Relaxed surfaces of HfZr2N (Cmc21)

Miller indices refer to the conventional cell with roughly a = 3.2 Å, b = 17.0 Å, c = 5.2 Å. A slab's termination, or an adsorbate's site, needn't be the most stable one. Unless it was free, the lattice is the bulk crystal's, which may come from another functional.

A (010) slab (2 Hf, 2 N and 4 Zr atoms), relaxed in RPBE:
8
Lattice="3.2626 0 0 0 5.2477 0 0 0 21.5703" pbc="T T F"
Zr 0 0.064 7.557
Hf 1.631 2.627 8.492
N 0 1.375 9.329
Zr 1.631 0.067 10.32
Zr 0 2.691 11.25
N 1.631 3.999 12.241
Hf 0 0.003 13.079
Zr 1.631 2.688 14.013

A (010) slab with H added as an adsorbate (1 H, 4 Hf, 4 N and 8 Zr atoms), relaxed in RPBE with the first 8 atoms held:
17
Lattice="3.2626 5.2477 0 -3.2626 5.2477 0 0 0 21.5703" pbc="T T F"
Zr 0 0.064 6.307
Zr 0 5.312 6.307
Hf -1.631 2.627 7.242
Hf 1.631 2.627 7.242
N 0 1.375 8.079
N 0 6.623 8.079
Zr -1.631 5.315 9.07
Zr 1.631 5.315 9.07
Zr 0.004 2.692 9.986
Zr -0.004 7.94 9.986
N -1.631 3.977 10.992
N 1.631 4.002 11.001
Hf -3.251 5.249 11.827
Hf -0.012 5.249 11.827
Zr 1.631 2.659 12.735
Zr 1.631 7.838 12.717
H -1.631 5.851 13.029

A (010) slab with H added as an adsorbate (1 H, 4 Hf, 4 N and 8 Zr atoms), relaxed in RPBE with the first 8 atoms held:
17
Lattice="3.2626 5.2477 0 -3.2626 5.2477 0 0 0 21.5703" pbc="T T F"
Zr 0 0.064 6.307
Zr 0 5.312 6.307
Hf -1.631 2.627 7.242
Hf 1.631 2.627 7.242
N 0 1.375 8.079
N 0 6.623 8.079
Zr -1.631 5.315 9.07
Zr 1.631 5.315 9.07
Zr 0 2.688 9.991
Zr 0 7.957 10.002
N -1.646 3.997 10.994
N 1.646 3.996 10.995
Hf 0 5.248 11.796
Hf 0 0.035 11.885
Zr -1.576 2.647 12.741
Zr 1.577 2.647 12.741
H 0 1.426 13.498

A (010) slab with S added as an adsorbate (4 Hf, 4 N, 1 S and 8 Zr atoms), relaxed in RPBE with the first 8 atoms held:
17
Lattice="3.2626 5.2477 0 -3.2626 5.2477 0 0 0 21.5703" pbc="T T F"
Zr 0 0.064 6.307
Zr 0 5.312 6.307
Hf -1.631 2.627 7.242
Hf 1.631 2.627 7.242
N 0 1.375 8.079
N 0 6.623 8.079
Zr -1.631 5.315 9.07
Zr 1.631 5.315 9.07
Zr 0.004 2.689 10.007
Zr -0.004 7.936 10.007
N -1.631 4.005 10.972
N 1.631 4.016 10.991
Hf -3.219 5.272 11.825
Hf -0.044 5.272 11.825
Zr 1.631 7.869 12.732
Zr 1.631 2.834 12.811
S 1.631 5.468 13.821

A (010) slab with S added as an adsorbate (4 Hf, 4 N, 1 S and 8 Zr atoms), relaxed in RPBE with the first 8 atoms held:
17
Lattice="3.2626 5.2477 0 -3.2626 5.2477 0 0 0 21.5703" pbc="T T F"
Zr 0 0.064 6.307
Zr 0 5.312 6.307
Hf -1.631 2.627 7.242
Hf 1.631 2.627 7.242
N 0 1.375 8.079
N 0 6.623 8.079
Zr -1.631 5.315 9.07
Zr 1.631 5.315 9.07
Zr 0 2.713 10.005
Zr 0 7.922 10.013
N -1.615 3.997 10.989
N 1.614 3.999 10.988
Hf 0 10.473 11.755
Hf -0.001 5.243 11.924
Zr 1.627 2.617 12.779
Zr 1.634 7.863 12.779
S -0.001 6.67 14.265
